Relaxed structures: amorphous SiO2/HfO2 with an oxide layer of 75% W and 25% Ga

Each slab has the added oxide between SiO2 below and HfO2 above. Learned potentials melted, quenched and relaxed it. DFT then relaxed only its middle, for up to 12 steps.

A slab (Ga2Hf24O117Si24W6), relaxed in r2SCAN:
173
Lattice="10.5 0 0 0 10.5 0 0 0 30" pbc="T T F"
O 6.931 1.698 5.061
O 6.355 4.455 5.29
O 7.755 9.486 5.285
O 8.863 3.273 5.41
O 6.727 7.056 5.56
O 9.401 7.14 5.648
Si 7.271 3.165 5.705
Si 6.895 0.259 5.862
O 0.881 2.665 5.898
Si 8.002 7.991 5.947
O 5.298 10.439 5.864
O 4.234 6.1 5.975
Si 5.842 5.8 6.106
O 1.516 6.285 6.113
O 3.029 1.208 6.482
Si 10.006 3.238 6.547
O 3.01 3.944 6.505
Si 2.876 5.554 6.698
Si 10.464 6.344 6.654
Si 2.219 2.569 6.817
O 10.113 4.796 6.993
Si 4.367 0.51 7.068
O 7.133 3.147 7.317
O 7.339 0.576 7.421
O 8.03 8.326 7.531
O 6.109 5.636 7.693
O 9.803 2.257 7.865
O 5.075 1.674 7.97
O 4.183 9.731 8.03
O 10.271 7.116 8.078
Si 6.678 1.872 8.188
O 2.779 5.827 8.298
O 1.797 2.549 8.396
Si 8.895 7.682 8.736
Si 0.452 1.885 9.009
Si 6.214 6.267 9.153
O 0.809 0.305 9.331
O 5.301 7.637 9.29
O 7.815 6.554 9.366
Si 4.431 9.005 9.429
O 7.114 2.274 9.685
O 2.867 8.971 9.85
O 5.524 5.019 9.938
Si 2.627 5.632 9.937
O 9.005 8.713 9.951
O 0.101 2.593 10.403
O 1.056 5.709 10.358
Si 1.626 9.843 10.379
O 3.224 4.213 10.513
O 5.176 10.001 10.454
O 4.515 2.098 10.584
Si 4.771 3.755 10.689
O 3.385 6.676 10.974
O 0.776 8.63 10.994
Si 7.066 2.548 11.312
Si 5.104 0.793 11.413
Si 9.727 8.474 11.379
O 2.048 0.211 11.683
O 8.456 3.107 11.8
O 5.938 3.619 11.842
O 6.631 1.099 11.877
Si 10.046 2.948 11.868
Si 0.44 5.87 11.87
O 9.673 6.917 11.894
O 9.298 9.699 12.333
O 0.08 4.378 12.387
Si 3.075 7.007 12.535
O 4.295 0.498 12.779
O 10.333 1.709 12.892
O 1.588 6.45 12.861
O 6.335 8.219 12.922
O 3.204 8.578 12.851
Si 2.925 10.171 12.949
O 4.101 6.23 13.569
W 9.317 0.402 13.836
O 7.98 1.386 14.204
O 2.187 10.454 14.354
W 6.682 8.694 14.528
O 8.367 9.296 14.613
O 5.485 9.915 15.075
O 10.341 0.312 15.284
W 4.243 5.555 15.323
O 2.957 4.469 15.575
O 6.469 7.297 15.661
O 5.74 4.723 15.818
W 1.734 0.421 16.157
O 10.067 7.115 16.314
O 5.685 2.2 16.405
O 3.405 0.785 16.558
O 4.028 6.83 16.554
O 0.977 1.922 16.836
Hf 5.45 0.379 16.94
O 8.334 4.963 16.857
O 8.229 2.189 17.208
Hf 6.821 3.502 17.218
O 1.314 9.647 17.287
O 7.044 9.641 17.4
W 9.173 6.365 17.558
Hf 5.71 7.647 17.59
Ga 9.879 1.897 17.749
O 4.414 9.207 17.823
O 7.738 7.348 18.179
O 9.758 0.334 18.841
O 5.499 6.067 18.84
O 10.218 5.681 18.88
O 5.439 0.646 19.021
O 5.999 3.325 19.076
O 10.173 3.01 19.204
O 9.807 8.27 19.19
Hf 8.05 9.437 19.18
O 2.74 0.271 19.338
O 2.564 5.541 19.298
O 2.643 3.112 19.368
O 2.718 8.385 19.435
Hf 0.944 9.566 19.506
Hf 4.271 4.454 19.646
O 6.024 8.593 19.567
Ga 1.053 4.313 19.762
W 4.256 9.646 19.761
O 7.795 0.547 20.418
Hf 9.584 1.787 20.743
Hf 6.197 1.872 20.66
O 7.916 5.817 20.725
Hf 2.581 1.733 20.8
Hf 2.572 6.882 20.817
Hf 6.279 6.872 20.773
Hf 9.635 6.853 20.795
O 0.802 0.541 20.887
O 4.423 0.431 21.138
O 0.828 5.731 21.113
O 4.437 5.792 21.129
O 7.986 8.33 21.134
O 7.898 2.912 21.24
O 4.438 3.039 21.195
O 0.896 8.306 21.2
O 4.312 8.381 21.228
O 0.92 3.036 21.299
O 2.653 1.907 22.887
O 6.156 1.908 22.887
O 9.651 1.902 22.884
O 2.647 7.156 22.885
O 6.154 7.159 22.882
O 9.656 7.151 22.883
O 2.654 4.433 23.075
O 6.153 4.434 23.073
O 9.653 4.428 23.079
O 2.653 9.683 23.076
O 6.153 9.684 23.074
O 9.655 9.679 23.076
Hf 0.903 3.314 23.368
Hf 4.403 3.317 23.368
Hf 7.902 3.315 23.369
Hf 0.903 8.562 23.369
Hf 4.402 8.568 23.365
Hf 7.902 8.566 23.364
Hf 2.654 0.65 24.468
Hf 9.653 0.648 24.467
Hf 6.154 0.651 24.467
Hf 2.653 5.9 24.467
Hf 6.153 5.901 24.464
Hf 9.653 5.899 24.467
O 0.901 1.939 24.839
O 4.403 1.942 24.839
O 7.904 1.942 24.843
O 0.9 7.19 24.844
O 4.401 7.192 24.835
O 7.902 7.193 24.835
O 0.904 4.749 24.894
O 4.404 4.751 24.893
O 7.9 4.752 24.894
O 0.904 9.999 24.895
O 4.404 10 24.895
O 7.902 10 24.89

A slab (Ga2Hf24O117Si24W6), relaxed in r2SCAN:
173
Lattice="10.5 0 0 0 10.5 0 0 0 30" pbc="T T F"
O 0.493 5.216 5.004
O 2.573 7.153 5.192
O 10.473 7.84 5.447
O 10.097 2.412 5.607
Si 1.056 6.641 5.629
O 5.292 7.533 5.711
O 3.752 9.564 5.744
O 7.954 8.522 5.857
Si 0.107 3.94 5.996
Si 3.743 7.962 6.044
O 7.368 5.939 6.072
O 5.491 1.182 6.21
Si 6.806 7.455 6.327
O 10.063 10.273 6.334
Si 9.496 8.738 6.399
O 2.925 1.389 6.483
Si 4.159 0.345 6.636
O 8.011 1.134 6.744
Si 9.605 1.288 6.716
O 1.523 3.655 6.7
O 6.892 3.44 6.864
O 9.396 4.462 6.933
Si 6.64 1.864 7.141
Si 7.82 4.749 7.097
O 1.114 6.364 7.221
Si 2.595 2.684 7.373
O 3.295 7.754 7.608
O 3.906 3.559 7.693
O 6.683 7.696 7.939
O 9.544 8.254 7.96
O 10.08 1.79 8.21
O 5.128 5.672 8.161
O 4.412 10.347 8.172
Si 2.109 6.927 8.353
O 7.615 5.301 8.615
O 6.284 1.548 8.707
O 2.072 2.208 8.809
Si 4.027 4.717 8.813
Si 6.416 6.373 8.823
O 2.713 5.625 9.096
Si 5.272 0.468 9.405
Si 0.594 2.18 9.419
O 1.222 7.823 9.374
Si 10.098 8.036 9.461
O 0.378 3.609 10.196
O 4.452 4.112 10.241
O 9.428 6.746 10.213
O 6.084 6.717 10.327
O 6.044 9.841 10.303
O 4.255 1.198 10.429
O 9.696 9.3 10.396
O 0.649 1.043 10.546
Si 0.818 4.033 11.726
Si 4.019 4.25 11.795
Si 9.259 6.442 11.813
O 2.393 4.517 11.887
Si 6.17 6.547 11.919
Si 6.251 9.617 11.918
Si 4.08 1.238 12.039
Si 9.389 9.399 11.998
Si 0.96 1.098 12.133
O 10.296 5.228 12.202
O 7.71 6.05 12.215
O 7.839 9.863 12.245
O 2.546 0.816 12.433
O 5 5.465 12.391
O 5.917 8.085 12.43
O 4.322 2.801 12.502
O 5.208 0.187 12.627
O 0.647 2.647 12.602
O 9.605 7.867 12.556
O 10.44 10.448 12.707
O 2.913 8.507 13.835
O 7.408 2.073 13.921
O 1.209 6.413 14.696
O 9.331 3.869 14.931
O 6.698 4.686 14.929
W 7.703 3.172 15.181
O 8.854 6.783 15.189
W 2.397 7.705 15.23
O 3.799 6.441 15.447
O 0.969 8.784 15.81
O 5.011 3.04 15.879
Hf 0.062 5.254 15.852
O 6.221 7.441 15.909
O 1.206 3.731 16.051
O 10.383 0.973 16.178
Hf 5.218 5.303 16.16
O 5.387 0.079 16.334
O 2.896 1.573 16.665
W 7.954 7.008 16.662
O 7.578 2.33 16.812
Ga 5.146 8.759 16.815
W 4.628 1.639 16.941
O 3.3 8.632 16.858
O 8.375 8.813 16.959
Hf 10.297 9.726 17.044
Hf 0.966 2.206 17.202
O 9.124 5.573 17.286
O 6.687 5.709 17.535
O 1.462 5.981 17.516
O 3.964 4.935 17.723
O 9.894 2.881 18.338
O 1.147 0.255 18.427
O 5.069 2.543 18.454
O 5.795 8.18 18.48
O 0.528 8.259 18.457
O 9.052 0.148 18.637
O 3.995 0.212 18.602
W 2.554 5.387 18.806
O 8.38 7.259 18.848
O 6.503 0.341 18.912
Hf 7.948 1.963 18.87
O 1.824 3.678 18.86
Hf 2.528 9.195 18.916
Ga 7.858 5.464 19.175
O 3.177 7.267 19.2
Hf 7.691 9.14 19.17
O 7.206 3.764 19.256
Hf 10.3 7.339 20.112
W 5.021 0.451 20.207
Hf 0.104 3.59 20.155
Hf 5.378 3.723 20.186
O 4.043 5.235 20.224
O 9.447 5.361 20.151
Hf 5.004 7.315 20.223
Hf 10.461 0.326 20.252
O 1.386 5.656 20.445
O 9.198 1.999 20.509
O 4.033 9.305 20.514
O 6.471 5.747 20.55
O 9.222 9.018 20.551
O 1.346 9.105 20.649
O 1.223 1.918 20.702
O 4.067 1.866 20.657
O 6.497 1.866 20.683
O 6.475 8.95 20.741
O 0.14 0.261 22.299
O 5.39 0.264 22.303
O 0.141 3.762 22.295
O 5.39 3.768 22.305
O 0.139 7.261 22.296
O 5.389 7.264 22.306
O 2.67 0.26 22.503
O 7.919 0.26 22.489
O 2.671 3.759 22.5
O 7.92 3.76 22.491
O 2.67 7.262 22.501
O 7.916 7.258 22.497
Hf 1.557 2.01 22.785
Hf 6.805 2.01 22.781
Hf 1.557 5.51 22.781
Hf 6.802 5.508 22.788
Hf 1.556 9.009 22.784
Hf 6.805 9.01 22.783
Hf 4.144 0.26 23.891
Hf 9.39 0.258 23.881
Hf 4.142 3.76 23.892
Hf 9.393 3.757 23.88
Hf 4.142 7.26 23.893
Hf 9.393 7.256 23.882
O 0.188 2.013 24.255
O 2.997 2.01 24.317
O 5.44 2.013 24.257
O 8.246 2.008 24.304
O 0.188 5.507 24.252
O 2.997 5.511 24.312
O 5.439 5.511 24.267
O 8.247 5.506 24.31
O 0.189 9.006 24.256
O 2.998 9.011 24.316
O 5.441 9.013 24.262
O 8.248 9.011 24.305

A slab (Ga2Hf24O117Si24W6), relaxed in r2SCAN:
173
Lattice="10.5 0 0 0 10.5 0 0 0 30" pbc="T T F"
O 1.396 0.926 5.157
O 4.021 1.155 5.198
O 2.792 8.955 5.203
O 6.609 2.054 5.352
O 0.823 3.657 5.462
Si 2.76 0.124 5.617
O 9.337 1.757 5.604
O 4.731 3.863 5.727
O 4.261 6.503 5.654
Si 0.438 2.083 5.847
Si 5.057 2.26 5.885
Si 2.963 7.455 6.034
O 1.676 6.366 6.051
O 9.622 5.495 6.263
Si 7.914 2.068 6.357
Si 0.707 5.04 6.401
Si 5.08 5.308 6.452
O 6.716 5.609 6.465
Si 8.201 5.135 7.034
O 8.079 3.522 7.061
O 2.84 0.066 7.236
O 0.707 1.94 7.429
O 7.493 1.018 7.548
O 5.08 1.998 7.498
O 3.342 8.028 7.511
O 5.368 9.921 7.811
O 1.086 4.467 7.913
O 4.499 5.243 7.981
Si 3.788 9.513 8.004
Si 6.01 0.874 8.227
O 8.447 5.785 8.491
Si 0.792 3.009 8.632
O 9.859 2.868 9.44
O 8.924 8.253 9.444
Si 4.363 5.621 9.55
O 3.593 9.657 9.585
O 1.855 2.401 9.747
Si 8.859 6.653 9.748
O 5.99 1.179 9.798
O 9.672 0.187 9.894
O 2.944 5.069 10.134
O 4.525 7.185 10.059
O 2.035 7.714 10.094
O 10.336 6.179 10.229
O 5.538 4.803 10.317
Si 9.515 1.689 10.522
Si 3.457 8.349 10.508
Si 9.407 9.266 10.624
O 7.8 6.47 10.931
Si 0.872 7.129 11.031
O 8.063 1.933 11.181
Si 6.486 1.566 11.286
Si 1.685 2.109 11.37
O 0.08 8.489 11.459
O 0.148 1.7 11.683
Si 2.582 4.933 11.729
O 8.313 9.548 11.755
Si 5.447 4.415 11.892
O 2.666 0.984 12.043
O 5.728 2.825 11.97
O 3.527 8.941 12.016
O 1.851 3.552 12.052
O 1.624 6.189 12.131
O 6.143 0.292 12.233
Si 7.221 6.692 12.405
O 4.011 4.877 12.478
O 6.32 8.061 12.482
Si 7.024 9.513 12.703
O 6.463 5.304 12.777
Si 3.022 10.175 12.965
O 8.375 6.855 13.5
O 1.645 9.628 13.709
O 7.462 9.738 14.248
O 3.993 10.393 14.254
O 0.27 7.35 14.435
O 3.031 7.28 14.499
O 2.835 3.635 14.621
W 1.664 8.202 14.929
Ga 8.095 6.219 15.113
O 8.488 4.417 15.229
O 10.452 2.254 15.29
O 6.414 6.677 15.784
O 7.837 1.807 15.935
Hf 7.79 10.312 16.041
W 3.432 3.228 16.147
Hf 4.176 0.111 16.242
O 4.855 2.072 16.154
W 9.161 3.018 16.166
O 2.457 1.496 16.279
O 9.17 7.02 16.45
O 9.771 10.055 16.362
O 4.481 4.877 16.499
O 2.003 9.409 16.543
O 1.445 6.841 16.706
O 6.027 10.143 16.782
Hf 0.708 0.69 16.946
O 4.275 8.102 16.929
W 5.165 6.477 17.081
O 10.132 4.568 17.17
O 2.324 3.731 17.539
W 10.423 6.393 17.534
O 9.858 2.231 17.805
O 7.515 3.81 17.992
O 3.61 10.443 18.288
O 6.265 6.306 18.426
Hf 2.831 8.455 18.408
O 3.692 6.435 18.689
O 0.432 7.904 18.717
O 0.826 0.036 18.907
O 8.992 5.986 18.925
O 8.314 10.06 18.93
O 4.759 3.867 19.041
O 0.967 5.359 19.122
Hf 9.719 3.925 19.252
W 6.47 3.488 19.393
Hf 2.654 3.915 19.49
Ga 9.872 9.296 19.508
O 6.063 1.692 19.603
O 4.411 8.745 19.761
O 0.801 2.961 20.037
O 3.101 2.018 20.11
O 8.303 2.689 20.146
Hf 4.426 0.26 20.157
Hf 7.853 0.722 20.491
O 2.329 7.738 20.476
Hf 1.272 1.08 20.625
Hf 7.955 6.524 20.643
Hf 4.301 6.93 20.609
Hf 0.731 6.632 20.681
O 6.66 4.665 20.804
O 9.538 7.842 20.824
O 6.235 7.306 20.941
O 9.831 0.056 21.039
O 9.683 5.045 21.101
O 2.838 5.17 21.064
O 6.232 10.246 21.111
O 2.702 10.267 21.126
O 0.996 0.963 22.717
O 4.506 0.963 22.72
O 7.995 0.963 22.72
O 1 6.214 22.717
O 4.504 6.212 22.718
O 7.998 6.213 22.718
O 1 3.683 22.907
O 4.502 3.682 22.908
O 8.004 3.683 22.91
O 0.996 8.934 22.921
O 4.5 8.933 22.918
O 7.994 8.932 22.919
Hf 2.752 4.797 23.195
Hf 6.253 4.8 23.195
Hf 9.752 4.798 23.197
Hf 2.748 10.045 23.202
Hf 6.248 10.05 23.207
Hf 9.745 10.046 23.204
Hf 0.998 2.21 24.301
Hf 4.5 2.211 24.302
Hf 8 2.212 24.304
Hf 0.997 7.457 24.307
Hf 4.498 7.458 24.307
Hf 7.995 7.457 24.308
O 2.748 0.911 24.674
O 6.249 0.915 24.683
O 9.745 0.912 24.676
O 2.749 3.353 24.72
O 6.251 3.357 24.722
O 9.753 3.355 24.726
O 2.748 6.158 24.673
O 6.249 6.16 24.677
O 9.748 6.16 24.675
O 2.748 8.601 24.73
O 6.245 8.604 24.736
O 9.744 8.601 24.731

A slab (Ga2Hf24O117Si24W6), relaxed in r2SCAN:
173
Lattice="10.5 0 0 0 10.5 0 0 0 30" pbc="T T F"
O 1.267 0.123 5.185
O 0.49 7.967 5.29
O 6.557 0.323 5.38
O 2.345 2.781 5.357
O 9.202 10.196 5.426
O 3.813 0.568 5.497
O 9.549 5.747 5.678
Si 2.338 1.19 5.815
O 1.743 5.409 5.842
O 5.148 8.707 5.786
Si 0.176 9.542 5.757
O 7.135 4.186 6.003
Si 5.132 10.328 6.042
O 4.388 4.452 6.07
Si 0.481 6.482 6.075
O 7.004 6.656 6.099
Si 2.765 4.144 6.212
Si 7.849 10.387 6.31
Si 8.097 5.47 6.379
Si 6.256 7.944 6.717
Si 5.749 4.013 6.894
O 7.51 8.94 6.981
O 1.971 1.234 7.398
O 5.652 2.505 7.448
O 0.181 9.492 7.372
O 7.8 0.941 7.572
O 0.517 6.892 7.649
O 5.297 0.058 7.668
O 2.685 3.723 7.783
O 8.501 5.274 7.954
O 5.387 7.601 8.048
Si 6.307 1.23 8.219
O 5.978 4.854 8.284
Si 0.326 8.301 8.44
Si 2.272 2.344 8.528
Si 7.356 5.152 9.101
O 3.541 1.834 9.359
O 9.488 8.176 9.358
O 0.991 2.483 9.51
O 1.54 8.558 9.548
Si 5.468 7.218 9.619
O 6.108 1.513 9.796
O 6.922 6.511 9.878
O 4.239 6.234 10.025
O 7.987 4.159 10.196
Si 4.722 2.136 10.41
O 2.235 4.427 10.552
O 5.554 8.529 10.607
O 4.827 3.734 10.656
Si 1.162 3.251 10.943
Si 3.749 4.934 10.873
Si 9.391 7.806 10.935
O 9.401 6.215 11.149
Si 1.632 8.707 11.192
Si 8.928 4.686 11.422
O 10.258 3.788 11.49
O 8.072 8.512 11.566
O 2.226 10.147 11.648
O 0.11 8.512 11.72
O 4.226 1.415 11.755
O 2.491 7.553 11.935
O 1.753 2.221 12.05
O 6.372 0.213 12.194
W 6.453 9.037 12.217
Si 2.78 1.002 12.337
O 3.66 5.307 12.437
O 8.036 4.606 12.753
Si 2.587 6.373 13.071
O 5.026 8.268 13.164
O 1.143 5.812 13.423
O 3.07 0.821 13.934
O 6.111 6 13.905
O 8.599 2.061 14.037
O 7.257 9.039 14.039
Si 7.567 5.286 14.144
Si 5.016 7.108 14.312
O 3.438 6.788 14.422
O 8.688 6.39 14.528
Ga 10.404 5.832 14.738
O 2.71 3.195 15.153
O 7.386 4.127 15.282
O 5.082 0.092 15.406
W 3.659 1.846 15.429
O 10.045 4.122 15.363
W 8.957 2.702 15.564
W 6.667 9.75 15.628
O 5.551 7.811 15.711
O 5.197 2.675 15.809
O 7.883 0.438 15.998
O 10.376 1.663 16.099
O 0.714 6.865 16.095
O 5.198 5.569 16.733
O 2.955 1.243 16.991
O 1.194 9.536 16.954
O 7.94 2.61 17.235
Hf 6.229 3.833 17.193
O 6.852 8.845 17.319
W 6.145 6.979 17.44
O 7.507 5.694 17.51
W 0.565 7.937 17.501
O 9.387 8.577 17.535
Hf 0.923 1.032 17.61
O 4.749 3.21 18.605
O 1.506 2.713 18.746
O 4.92 7.29 18.675
O 9.787 0.578 18.792
O 10.29 6.665 18.823
O 1.957 7.853 18.878
O 7.184 0.399 19.142
O 4.347 0.135 19.177
O 9.649 3.798 19.156
O 7.111 3.857 19.2
O 7.343 7.324 19.231
Hf 8.287 9.216 19.179
O 1.892 0.178 19.28
Hf 3.354 1.909 19.358
Hf 8.429 2.129 19.396
Hf 8.576 5.486 19.519
Ga 3.124 9.199 19.715
O 9.9 8.984 20.404
Hf 0.661 3.673 20.584
Hf 0.799 7.062 20.634
Hf 0.463 0.212 20.724
Hf 5.79 0.216 20.661
Hf 5.703 3.781 20.681
O 4.733 5.477 20.691
Hf 5.773 7.152 20.696
O 4.621 8.843 20.821
O 4.654 2.016 20.93
O 9.892 1.972 20.899
O 1.909 5.414 20.991
O 9.913 5.54 21.006
O 7.188 9.097 21.044
O 7.2 2.028 21.087
O 2.004 2.06 21.112
O 7.245 5.512 21.117
O 1.883 8.954 21.17
O 0.798 0.23 22.766
O 6.052 0.231 22.759
O 0.805 3.735 22.76
O 6.051 3.741 22.766
O 0.797 7.239 22.764
O 6.049 7.235 22.751
O 3.326 0.233 22.954
O 8.577 0.239 22.967
O 3.329 3.733 22.959
O 8.578 3.738 22.954
O 3.323 7.235 22.952
O 8.576 7.238 22.963
Hf 2.214 1.984 23.245
Hf 7.465 1.988 23.25
Hf 2.213 5.484 23.243
Hf 7.462 5.488 23.244
Hf 2.208 8.985 23.248
Hf 7.464 8.987 23.244
Hf 4.798 0.232 24.341
Hf 4.797 3.735 24.348
Hf 10.049 3.737 24.343
Hf 4.799 7.234 24.336
Hf 10.049 0.236 24.353
Hf 10.047 7.236 24.351
O 0.842 1.986 24.716
O 6.091 1.984 24.717
O 0.842 5.488 24.716
O 6.091 5.491 24.716
O 0.841 8.987 24.726
O 6.09 8.981 24.712
O 3.651 1.983 24.772
O 8.902 1.993 24.777
O 3.651 5.486 24.769
O 8.9 5.485 24.773
O 3.65 8.984 24.768
O 8.899 8.988 24.778

A slab (Ga2Hf24O117Si24W6), relaxed in r2SCAN:
173
Lattice="10.5 0 0 0 10.5 0 0 0 30" pbc="T T F"
O 7.506 3.908 5.017
O 5.923 6.235 5.207
O 10.264 2.8 5.294
Si 8.931 3.667 5.803
Si 6.281 4.722 5.778
O 3.517 6.931 5.836
O 5.306 8.948 5.849
O 1.143 0.468 5.925
O 2.437 2.69 5.931
O 4.933 3.802 5.85
O 4.754 1.205 6.142
O 9.44 5.187 6.113
Si 5.055 7.336 6.072
Si 0.943 2.064 6.21
O 1.452 8.335 6.331
Si 3.985 2.627 6.479
O 1.377 5.684 6.656
Si 2.263 7.018 6.839
Si 4.836 10.209 6.807
Si 1.723 9.815 6.91
O 8.547 2.899 7.186
O 3.308 9.922 7.235
O 6.855 5.044 7.268
Si 10.419 5.594 7.334
O 5.298 7.05 7.66
O 0.447 2.175 7.779
O 3.798 2.827 8.084
O 10.167 6.987 8.111
O 5.816 10.239 8.113
Si 6.586 6.3 8.252
O 7.691 7.498 8.317
O 1.031 9.946 8.331
Si 9.658 3 8.365
O 2.628 7.058 8.419
O 10.247 4.505 8.517
Si 9.05 7.414 9.219
Si 5.588 0.307 9.647
Si 3.695 2.501 9.626
O 4.051 0.921 9.733
O 9.114 2.305 9.659
O 6.34 5.735 9.752
O 9.601 8.814 9.819
Si 0.578 9.537 9.824
O 6.74 1.459 9.927
Si 2.3 6.939 10.002
O 2.308 3.178 10.09
O 1.256 5.696 10.262
O 8.759 6.305 10.403
O 1.626 8.389 10.424
O 4.771 3.157 10.633
O 0.444 0.436 10.674
Si 7.862 2.297 10.726
O 5.667 9.744 10.837
Si 7.433 5.485 10.931
O 3.619 6.452 10.88
Si 1.521 4.268 11.004
O 7.584 3.864 11.077
O 0.241 3.341 11.383
Si 10.388 1.711 11.565
O 8.779 1.588 11.897
Si 4.805 2.73 12.212
O 2.386 4.769 12.332
Si 3.85 5.548 12.265
O 6.963 6.08 12.364
O 5.922 1.626 12.57
O 3.366 1.988 12.603
Ga 5.725 10.181 12.603
O 4.806 4.271 12.78
O 0.716 1.478 12.955
O 6.554 8.594 13.093
O 4.526 6.696 13.236
Si 6.136 7.089 13.343
Si 2.137 1.789 13.585
O 4.597 10.091 14.089
O 2.1 3.104 14.574
O 2.247 0.591 14.677
O 6.492 6.779 14.973
O 9.973 10.48 15.218
O 1.094 8.211 15.283
O 6.806 10.156 15.475
W 1.169 9.935 15.619
O 2.025 5.701 15.821
W 4.99 10.059 15.885
O 9.812 6.17 16.034
W 2.282 3.984 16.146
O 6.091 4.374 16.119
O 3.198 9.143 16.069
Ga 8.438 10.147 16.131
O 4.602 1.097 16.514
W 6.075 5.99 16.597
O 4.337 6.499 16.638
Hf 2.571 7.436 16.814
O 3.764 3.723 17.034
O 0.984 3.519 17.225
O 8.321 3.763 17.274
O 8.715 8.708 17.267
O 1.17 10.212 17.348
O 5.308 8.943 17.413
W 9.481 6.829 17.55
O 8.172 0.911 17.558
O 7.634 6.416 17.577
O 0.668 7.678 17.828
W 8.058 2.523 18.388
O 5.601 5.462 18.724
O 6.239 2.748 18.848
O 10.066 5.447 18.799
O 2.973 7.841 18.79
O 9.865 2.548 19.043
O 2.697 2.579 19.125
O 2.651 5.121 19.054
O 6.238 0.032 19.199
Hf 4.393 3.807 19.18
Hf 7.993 9.402 19.196
Hf 1.167 9.187 19.327
O 2.9 10.271 19.299
O 9.909 10.271 19.267
Hf 1.05 3.734 19.375
Hf 4.689 9.074 19.401
O 9.124 7.757 19.614
O 6.569 8.047 19.727
O 8.02 2.247 20.459
Hf 6.141 6.281 20.528
Hf 2.775 6.464 20.553
O 1.081 7.59 20.643
Hf 2.807 1.227 20.678
Hf 9.848 1.17 20.699
Hf 6.203 1.294 20.706
Hf 9.839 6.31 20.685
O 4.539 2.412 20.757
O 4.444 7.558 20.816
O 1.016 2.351 20.922
O 4.491 5.002 21.012
O 7.991 5.44 21.039
O 0.985 5.024 21.067
O 1.085 10.325 21.133
O 8.067 10.287 21.115
O 4.589 10.358 21.155
O 2.778 0.995 22.774
O 6.279 0.999 22.774
O 9.779 0.994 22.776
O 2.777 6.242 22.758
O 6.275 6.246 22.758
O 9.781 6.243 22.762
O 2.778 3.713 22.959
O 6.28 3.717 22.961
O 9.782 3.713 22.957
O 2.777 8.968 22.966
O 6.28 8.971 22.969
O 9.778 8.967 22.965
Hf 1.03 4.83 23.24
Hf 4.528 4.829 23.24
Hf 8.032 4.829 23.238
Hf 1.028 10.082 23.257
Hf 4.528 10.082 23.256
Hf 8.03 10.083 23.259
Hf 2.777 7.488 24.347
Hf 6.278 7.489 24.347
Hf 9.778 7.491 24.349
Hf 2.779 2.245 24.357
Hf 6.28 2.247 24.356
Hf 9.781 2.247 24.356
O 1.032 0.948 24.733
O 4.53 0.947 24.732
O 8.03 0.95 24.733
O 1.031 6.193 24.717
O 4.527 6.192 24.715
O 8.027 6.195 24.711
O 1.029 3.392 24.775
O 4.528 3.39 24.773
O 8.032 3.392 24.771
O 1.026 8.635 24.779
O 4.526 8.633 24.777
O 8.029 8.635 24.78
